Relaxed surfaces of SnLi6Ag2 (P-3m1)

Miller indices refer to the conventional cell with roughly a = 4.5 Å, c = 8.3 Å. A slab's termination, or an adsorbate's site, needn't be the most stable one. Unless it was free, the lattice is the bulk crystal's, which may come from another functional.

A (10-11) slab (6 Ag, 18 Li and 3 Sn atoms), relaxed in r2SCAN+rVV10:
27
Lattice="4.6088 0 0 2.3044 9.1459 0 0 0 24.8043" pbc="T T F"
Li 4.609 5.216 7.084
Li 2.304 2.885 7.634
Ag 4.608 1.172 8.242
Li 4.611 7.912 8.189
Sn 2.305 5.661 8.591
Li 4.609 3.593 9.368
Ag 2.304 1.136 9.702
Li 2.306 8.109 10.026
Li 4.609 5.995 10.318
Li 2.305 3.73 10.767
Li 4.609 1.38 11.202
Ag 4.609 8.414 11.67
Li 2.304 6.03 11.982
Sn 4.609 3.92 12.402
Li 2.305 1.811 12.822
Ag 2.304 8.573 13.134
Li 4.609 6.46 13.603
Li 2.304 4.111 14.037
Li 4.609 1.845 14.486
Li 4.607 8.878 14.778
Ag 2.304 6.705 15.102
Li 4.608 4.248 15.436
Sn 2.304 2.18 16.214
Ag 4.609 6.669 16.562
Li 2.303 9.075 16.616
Li 2.304 4.956 17.17
Li 4.609 2.625 17.72

A (01-11) slab (6 Ag, 18 Li and 3 Sn atoms), relaxed in r2SCAN+rVV10 with the first 11 atoms held:
27
Lattice="4.6088 0 0 -2.3044 9.1459 0 0 0 24.8744" pbc="T T F"
Li 0 2.704 10.492
Li 0 8.184 10.791
Li 2.304 4.262 11.215
Li 0 0.308 11.654
Ag 0 5.696 11.998
Sn 2.304 1.742 12.437
Ag 2.304 6.934 12.876
Li 0 3.176 13.22
Li 0 8.367 13.66
Li 2.304 4.445 14.083
Li 0 0.78 14.382
Li 2.303 6.27 7.543
Li -0.004 2.529 7.643
Li -0.002 8.112 7.821
Ag 2.3 3.87 8.663
Sn 2.302 8.998 8.879
Ag -0.004 5.292 9.198
Li 2.302 1.324 9.506
Li 2.305 6.62 10.216
Li 0 6.009 14.659
Li 2.307 2.16 15.368
Ag 2.308 7.338 15.677
Sn 0.003 3.632 15.995
Ag 0.005 8.76 16.211
Li 2.306 4.518 17.053
Li 0.004 0.955 17.232
Li 0.001 6.359 17.331

A (01-13) slab (10 Ag, 30 Li and 5 Sn atoms), relaxed in r2SCAN+rVV10 with the first 9 atoms held:
45
Lattice="4.6088 0 0 -2.3044 14.529 0 0 0 23.631" pbc="T T F"
Ag 0 6.509 11.74
Li 2.304 11.365 11.721
Sn 0 0 11.816
Li 2.304 1.634 11.787
Li 2.304 4.876 11.768
Li 0 12.895 11.844
Li 0 3.164 11.91
Ag 2.304 8.02 11.891
Li 0 9.653 11.863
Li 0 6.458 6.943
Li 0 2.896 7.112
Li 0 9.356 7.098
Li 0 13.097 7.215
Ag 2.304 14.512 7.415
Sn 2.304 7.825 7.502
Ag 2.304 1.448 7.588
Li 2.304 4.884 7.575
Li 2.304 10.984 7.564
Li 0 8.02 9.397
Sn 0 11.242 9.387
Li 0 1.704 9.535
Ag 0 4.764 9.478
Li 2.304 12.884 9.518
Ag 2.304 3.243 9.613
Li 2.304 9.565 9.684
Li 0 14.413 9.745
Li 2.304 6.39 9.81
Li 0 8.139 13.821
Li 2.304 0.116 13.886
Li 0 4.964 13.947
Ag 0 11.286 14.018
Li 0 1.645 14.113
Li 2.304 12.825 14.096
Sn 2.304 3.287 14.244
Li 2.304 6.509 14.234
Ag 2.304 9.765 14.153
Ag 0 13.081 16.043
Li 0 3.545 16.067
Sn 0 6.704 16.13
Li 0 9.645 16.056
Ag 0 0.017 16.216
Li 2.304 1.432 16.416
Li 2.304 5.173 16.533
Li 2.304 11.633 16.519
Li 2.304 8.071 16.688

A (0001) slab (4 Ag, 12 Li and 2 Sn atoms), relaxed in r2SCAN+rVV10 with the first 8 atoms held:
18
Lattice="4.6088 0 0 -2.3044 3.9913 0 0 0 29.7712" pbc="T T F"
Li 0 0 11.715
Ag 0 2.661 12.663
Ag 2.304 1.33 13.394
Li 0 0 14.342
Li 0 2.661 15.429
Li 2.304 1.33 16.195
Sn 0 0 17.143
Li 0 2.661 18.092
Li 0 2.661 7.397
Li 2.304 1.33 8.148
Sn 0 0 8.824
Li 0 2.661 9.922
Li 2.304 1.33 10.703
Li 2.304 1.33 18.765
Li 0 0 19.956
Ag 0 2.661 20.984
Ag 2.304 1.33 21.396
Li 0 0 22.537

A (10-13) slab (10 Ag, 30 Li and 5 Sn atoms), relaxed in r2SCAN+rVV10:
45
Lattice="4.6088 0 0 2.3044 14.529 0 0 0 24.8933" pbc="T T F"
Li 2.302 11.242 6.56
Li 4.607 14.129 7.16
Ag 4.608 4.625 7.628
Li 4.608 1.774 7.91
Li 2.304 6.213 7.867
Sn 4.606 11.539 8.052
Li 4.608 8.668 8.4
Ag 2.304 3.522 8.57
Li 2.303 13.226 8.719
Li 2.303 10.523 9.236
Ag 2.305 0.984 9.484
Li 4.608 6.079 9.734
Li 4.609 3.105 10.133
Sn 2.303 7.927 10.128
Li 4.608 12.919 10.389
Li 4.608 10.047 10.744
Ag 4.609 0.388 10.844
Li 2.304 5.185 10.882
Li 2.306 2.6 11.81
Li 4.607 7.483 11.793
Ag 2.304 12.326 11.811
Sn 4.609 4.661 12.447
Li 2.303 9.505 12.413
Li 4.61 14.345 12.481
Li 4.61 1.839 13.101
Li 2.303 6.722 13.083
Ag 4.609 11.525 13.082
Li 2.305 4.136 14.011
Ag 4.608 8.933 14.049
Li 2.305 13.804 14.149
Li 2.305 10.932 14.505
Sn 2.306 1.395 14.765
Li 4.609 6.217 14.761
Li 4.61 3.243 15.16
Ag 2.304 8.337 15.409
Li 4.611 13.327 15.657
Li 4.61 10.625 16.174
Ag 2.305 5.799 16.323
Li 4.609 0.654 16.494
Sn 2.307 12.312 16.841
Li 2.305 3.109 17.026
Li 4.61 7.548 16.983
Ag 4.609 4.696 17.265
Li 2.306 9.721 17.733
Li 4.611 12.608 18.333

A (11-21) slab (10 Ag, 30 Li and 5 Sn atoms), relaxed in r2SCAN+rVV10:
45
Lattice="7.9826 0 0 3.9913 8.5456 0 0 0 25.298" pbc="T T F"
Li 3.725 4.249 7.402
Ag 8.953 3.669 7.592
Li 9.403 6.309 7.803
Li 6.516 5.318 7.877
Sn 4.046 7.027 8.109
Li 6.513 8.211 8.236
Li 8.018 1.319 8.681
Li 5.346 0.457 8.79
Ag 2.691 2.277 9.265
Ag 5.325 3.111 9.467
Li 7.909 3.91 9.924
Li 2.649 4.971 9.924
Li 5.332 5.728 10.26
Sn 7.994 6.753 10.267
Li 10.729 7.515 10.566
Li 5.32 8.311 10.769
Li 3.958 0.831 11.197
Ag 6.643 1.675 11.408
Ag 1.309 2.406 11.651
Li 3.908 3.351 11.952
Li 6.507 4.301 12.367
Li 9.263 5.158 12.422
Sn 3.991 6.06 12.649
Li 6.702 6.962 12.876
Li 9.458 7.819 12.931
Li 8.066 0.223 13.346
Ag 2.682 1.168 13.647
Ag 5.331 1.899 13.89
Li 8.016 2.743 14.101
Li 2.663 3.809 14.529
Li 5.236 4.605 14.732
Sn 7.971 5.367 15.031
Li 10.634 6.392 15.038
Li 5.333 7.149 15.374
Li 8.056 8.21 15.374
Ag 6.649 0.463 15.831
Ag 1.3 1.297 16.033
Li 6.628 3.118 16.508
Li 3.956 2.255 16.617
Li 9.452 3.909 17.063
Sn 3.937 5.093 17.189
Li 9.45 6.802 17.421
Li 6.562 5.811 17.495
Ag 7.013 8.451 17.706
Li 4.258 7.871 17.896

A (12-31) slab (14 Ag, 42 Li and 7 Sn atoms), relaxed in r2SCAN+rVV10:
63
Lattice="9.4318 0 0 -3.8016 10.8161 0 0 0 24.6633" pbc="T T F"
Li 0.684 2.393 7.332
Li 0.544 5.542 7.458
Li -1.256 9.483 7.454
Li 5.34 8.02 8.049
Sn 5.534 10.662 7.96
Ag -1.793 6.703 8.115
Ag 7.687 3.955 8.227
Li 7.038 1.279 8.293
Li 5.141 5.115 8.715
Li 4.488 2.349 8.799
Li 2.98 9.347 8.772
Li 2.612 6.511 9.084
Sn 2.197 3.834 9.237
Ag 0.561 10.497 9.399
Li 1.945 0.951 9.54
Ag 0.259 7.803 9.522
Li -0.377 2.154 10.023
Li -0.113 5.075 10.072
Li -2.299 8.989 10.053
Ag 6.538 3.39 10.644
Li 6.993 6.145 10.593
Li 4.831 10.239 10.603
Sn 4.564 7.417 10.733
Ag 6.263 0.704 11.041
Li 4.133 4.598 11.193
Li 2.107 8.746 11.404
Li 3.784 1.831 11.482
Li 1.977 5.971 11.635
Li -0.276 9.854 11.921
Li 1.442 3.198 11.956
Ag -0.431 7.153 12.144
Sn 1.126 0.396 12.332
Ag -1.119 4.455 12.519
Li 8.158 1.753 12.743
Li 6.44 8.41 12.707
Li 5.905 5.637 13.028
Li 4.098 9.777 13.182
Li 5.775 2.862 13.26
Li 3.749 7.01 13.47
Ag 5.42 0.087 13.622
Sn 3.319 4.191 13.93
Ag 1.344 8.217 14.02
Li 3.051 1.369 14.06
Li 0.889 5.463 14.07
Li 0.75 2.619 14.61
Li -1.436 6.533 14.591
Li -1.173 9.454 14.64
Ag 7.623 3.805 15.141
Li -3.494 10.656 15.124
Ag 7.321 1.11 15.265
Sn 5.686 7.774 15.426
Li 5.27 5.097 15.579
Li 4.903 2.26 15.892
Li 2.741 6.492 15.948
Li 3.395 9.259 15.864
Ag 0.195 7.652 16.436
Li 0.844 10.328 16.371
Ag 0.243 4.905 16.548
Li 2.542 3.588 16.614
Sn 2.348 0.945 16.703
Li -0.293 2.125 17.21
Li -2.093 6.066 17.205
Li -2.234 9.215 17.331

A (11-20) slab (10 Ag, 30 Li and 5 Sn atoms), relaxed in r2SCAN+rVV10:
45
Lattice="7.9826 0 0 0 8.229 0 0 0 23.6175" pbc="T T F"
Li 2.538 0.995 7.003
Li 5.445 7.234 7.003
Li 0.086 2.736 7.104
Li 7.896 5.493 7.104
Sn 0 0 7.168
Li 5.447 1.791 7.345
Li 2.536 6.439 7.345
Ag 2.705 3.675 7.428
Ag 5.278 4.554 7.428
Sn 3.991 0 9.283
Li 6.698 0.851 9.522
Li 1.313 1.79 9.456
Ag 6.708 3.616 9.524
Ag 1.274 4.613 9.524
Li 6.67 6.439 9.456
Li 1.285 7.378 9.522
Li 4.033 2.774 9.643
Li 3.95 5.455 9.643
Sn 0 0 11.809
Li 2.715 0.942 11.809
Li 5.499 1.731 11.809
Li 0.078 2.808 11.809
Ag 2.647 3.79 11.809
Ag 5.335 4.439 11.809
Li 7.905 5.421 11.809
Li 2.484 6.499 11.809
Li 5.267 7.287 11.809
Li 4.033 2.774 13.974
Li 3.95 5.455 13.974
Li 6.698 0.851 14.096
Ag 6.708 3.616 14.094
Ag 1.274 4.613 14.094
Li 1.285 7.378 14.096
Li 1.313 1.79 14.161
Li 6.67 6.439 14.161
Sn 3.991 0 14.335
Ag 2.705 3.675 16.189
Ag 5.278 4.554 16.189
Li 5.447 1.791 16.273
Li 2.536 6.439 16.273
Sn 0 0 16.449
Li 0.086 2.736 16.514
Li 7.896 5.493 16.514
Li 2.538 0.995 16.614
Li 5.445 7.234 16.614

A (22-41) slab (18 Ag, 54 Li and 9 Sn atoms), relaxed in r2SCAN+rVV10 with the first 31 atoms held:
81
Lattice="7.9826 0 0 3.9913 16.6186 0 0 0 24.5682" pbc="T T F"
Li 7.983 10.285 10.39
Ag 10.643 11.223 10.522
Ag 5.322 11.947 10.623
Li 7.983 12.886 10.755
Li 10.643 13.962 10.905
Li 5.322 14.721 11.012
Sn 7.983 15.66 11.143
Li 10.643 16.599 11.275
Li 1.33 0.739 11.381
Li 3.991 1.816 11.531
Ag 6.652 2.754 11.663
Ag 1.33 3.478 11.764
Li 3.991 4.417 11.896
Li 6.652 5.493 12.046
Li 9.313 6.252 12.153
Sn 3.991 7.191 12.284
Li 6.652 8.13 12.416
Li 9.313 8.889 12.522
Li 3.991 9.965 12.673
Ag 6.652 10.904 12.804
Ag 9.313 11.628 12.905
Li 3.991 12.566 13.037
Li 6.652 13.643 13.187
Li 9.313 14.401 13.294
Sn 3.991 15.34 13.425
Li 6.652 16.28 13.557
Li 5.322 0.42 13.663
Li 7.983 1.496 13.814
Ag 2.661 2.435 13.945
Ag 5.322 3.159 14.046
Li 7.983 4.097 14.178
Li 3.672 4.714 7.322
Ag 8.908 4.029 7.502
Li 9.338 6.66 7.496
Li 6.453 5.772 7.631
Sn 3.942 7.55 7.653
Li 6.458 8.643 7.671
Li 9.37 9.403 8.017
Li 4.034 10.345 7.953
Ag 6.612 11.335 8.322
Ag 9.191 12.195 8.457
Li 3.845 13.139 8.484
Li 6.492 14.144 8.65
Li 9.41 14.968 8.674
Li 2.545 0.377 8.913
Sn 3.997 15.911 8.883
Li 5.431 1.142 9.146
Li 8.046 2.084 9.166
Ag 2.721 3.103 9.422
Ag 5.387 3.856 9.477
Li 7.976 4.741 9.784
Li 2.665 5.82 9.79
Li 5.295 6.587 9.91
Sn 7.958 7.549 9.866
Li 2.702 8.405 10.124
Li 5.312 9.2 10.185
Li 2.67 5.182 14.383
Li 5.281 5.977 14.444
Sn 8.007 6.833 14.703
Li 2.688 7.795 14.658
Li 5.318 8.562 14.778
Li 7.989 9.641 14.784
Ag 2.596 10.526 15.092
Ag 5.262 11.279 15.146
Li 7.919 12.298 15.402
Li 10.535 13.24 15.422
Li 5.437 14.005 15.655
Sn 7.977 15.09 15.685
Li 1.491 0.238 15.918
Li 10.547 16.033 15.894
Li 4.137 1.243 16.085
Ag 6.774 2.186 16.112
Ag 1.371 3.047 16.246
Li 3.948 4.037 16.615
Li 6.595 4.978 16.551
Li 1.525 5.739 16.897
Sn 4.041 6.832 16.916
Li 9.512 8.61 16.937
Li 6.628 7.722 17.072
Ag 7.058 10.353 17.066
Li 4.311 9.668 17.246

A (21-31) slab (14 Ag, 42 Li and 7 Sn atoms), relaxed in r2SCAN+rVV10 with the first 23 atoms held:
63
Lattice="9.4318 0 0 3.8016 10.8161 0 0 0 24.6344" pbc="T T F"
Ag 10.451 3.476 10.52
Li 0.37 0.192 10.648
Sn 3.802 7.87 10.833
Li 3.432 4.732 11.019
Ag 2.783 1.448 11.147
Li 6.246 9.143 11.338
Li 5.755 5.941 11.499
Li 5.226 2.72 11.652
Li 8.537 10.335 11.812
Ag 8.199 7.213 12.004
Li 7.549 3.93 12.132
Sn 7.18 0.792 12.317
Li 10.612 8.469 12.503
Ag 9.962 5.186 12.63
Li 9.624 2.064 12.822
Li 3.503 9.679 12.983
Li 2.974 6.458 13.135
Li 2.484 3.257 13.296
Ag 2.145 0.135 13.488
Li 5.297 7.667 13.616
Sn 4.928 4.529 13.801
Li 4.558 1.391 13.987
Ag 7.71 8.923 14.114
Li 6.078 2.257 7.183
Li 9.124 9.868 7.309
Sn 7.931 0.281 7.74
Li 8.441 3.764 7.663
Ag 9.048 6.762 7.82
Li 1.035 1.559 8.146
Li 11.383 8.175 8.056
Ag 10.967 4.88 8.294
Li 4.488 9.432 8.395
Li 4.051 5.957 8.615
Li 3.495 2.876 8.909
Ag 6.968 10.59 9.053
Li 6.567 7.262 9.162
Sn 6.039 4.162 9.278
Li 5.67 0.923 9.63
Ag 8.834 8.675 9.738
Li 7.984 2.181 9.942
Li 8.474 5.335 10.012
Li 11.295 9.832 10.214
Li 10.743 6.638 10.378
Li 7.418 5.761 14.257
Li 6.866 2.567 14.421
Li 9.687 7.064 14.622
Li 10.178 10.218 14.693
Ag 9.327 3.724 14.896
Li 8.69 0.66 15.004
Sn 12.122 8.237 15.356
Li 2.162 5.137 15.473
Ag 1.761 1.809 15.582
Li 5.234 9.523 15.725
Li 4.678 6.442 16.019
Li 4.242 2.967 16.24
Ag 7.194 7.52 16.34
Li 3.892 0.024 16.489
Li 6.778 4.224 16.579
Ag 9.113 5.637 16.814
Sn 6.428 1.302 16.895
Li 9.72 8.635 16.971
Li 9.037 2.531 17.326
Li 12.083 10.142 17.451

A (31-40) slab (20 Ag, 60 Li and 10 Sn atoms), relaxed in r2SCAN+rVV10:
90
Lattice="8.229 0 0 0 16.6172 0 0 0 25.8389" pbc="T T F"
Li 0.676 16.129 6.967
Li 6.198 16.043 7.089
Ag 3.437 16.025 7.242
Li 2.015 13.572 7.528
Sn 7.515 13.601 7.854
Li 4.761 13.554 8.004
Li 6.775 4.049 8.116
Li 1.321 3.849 8.358
Li 0.622 11.186 8.415
Ag 4.106 3.987 8.505
Sn 7.642 1.382 8.769
Li 6.066 11.163 8.777
Li 2.196 1.204 8.929
Li 4.896 1.365 8.946
Ag 3.299 11.221 8.877
Li 7.236 8.267 9.27
Li 1.855 8.34 9.586
Ag 4.572 8.861 9.674
Li 0.548 15.457 9.665
Ag 3.369 15.314 9.829
Li 6.158 15.38 9.838
Li 5.325 6.092 10.002
Sn 8.121 5.771 10.073
Li 2.663 5.624 10.224
Li 1.668 12.982 10.377
Li 7.243 12.875 10.571
Li 6.047 3.34 10.734
Ag 4.467 12.922 10.691
Li 0.487 3.084 10.794
Ag 3.269 3 10.851
Sn 0.103 10.227 11.062
Li 2.897 10.377 11.428
Li 7.11 0.725 11.533
Li 5.57 10.499 11.516
Li 1.579 0.632 11.629
Ag 4.316 0.579 11.584
Li 6.466 7.813 11.933
Li 0.872 7.58 12.047
Ag 3.696 7.678 11.974
Li 2.85 14.747 12.408
Sn 0.047 14.785 12.354
Ag 4.267 5.023 12.53
Li 5.463 14.776 12.463
Li 1.52 4.85 12.576
Li 7.127 5.109 12.748
Li 1.102 12.147 13.091
Ag 3.962 12.234 13.309
Li 6.709 12.406 13.263
Li 2.766 2.48 13.376
Li 5.379 2.509 13.431
Sn 8.182 2.471 13.485
Li 7.357 9.676 13.792
Li 1.763 9.443 13.906
Ag 4.533 9.579 13.865
Li 6.65 0.007 14.21
Ag 3.913 0.06 14.255
Li 2.659 6.758 14.323
Li 1.119 16.531 14.306
Li 5.332 6.879 14.411
Sn 8.126 7.029 14.777
Li 7.742 14.172 15.045
Ag 4.96 14.256 14.988
Ag 3.762 4.334 15.148
Li 2.182 13.916 15.105
Li 0.986 4.381 15.268
Li 6.561 4.274 15.462
Li 5.566 11.632 15.615
Li 2.904 11.164 15.837
Sn 0.108 11.486 15.766
Li 2.071 1.876 16.001
Ag 4.86 1.942 16.01
Li 7.681 1.799 16.174
Ag 3.657 8.395 16.165
Li 6.374 8.916 16.253
Li 0.993 8.99 16.569
Li 3.333 15.891 16.893
Li 6.033 16.052 16.91
Ag 4.93 6.035 16.962
Li 2.163 6.094 17.062
Sn 0.587 15.874 17.07
Ag 4.124 13.27 17.334
Li 7.607 6.07 17.424
Li 6.908 13.407 17.481
Li 1.454 13.208 17.723
Li 3.468 3.702 17.835
Sn 0.714 3.655 17.985
Li 6.214 3.684 18.311
Ag 4.792 1.231 18.597
Li 2.032 1.213 18.75
Li 7.553 1.128 18.872

A (10-10) slab (6 Ag, 18 Li and 3 Sn atoms), relaxed in r2SCAN+rVV10:
27
Lattice="4.6088 0 0 0 8.229 0 0 0 25.0435" pbc="T T F"
Li 0 7.281 7.033
Li 0 1.804 7.321
Ag 0 4.576 7.51
Sn 2.304 0.21 8.344
Li 2.304 5.691 8.39
Li 2.304 2.976 8.673
Li 0 6.517 9.81
Li 0 0.929 9.874
Ag 0 3.694 10.05
Li 2.304 7.37 11.092
Li 2.304 1.779 11.223
Ag 2.304 4.588 11.212
Sn 0 0 12.522
Li 0 5.451 12.453
Li 0 2.778 12.59
Ag 2.304 3.642 13.832
Li 2.304 6.45 13.82
Li 2.304 0.859 13.951
Ag 0 4.535 14.994
Li 0 1.712 15.234
Li 0 7.3 15.169
Li 2.304 5.253 16.37
Li 2.304 2.538 16.653
Sn 2.304 8.019 16.7
Ag 0 3.653 17.533
Li 0 6.425 17.723
Li 0 0.948 18.01
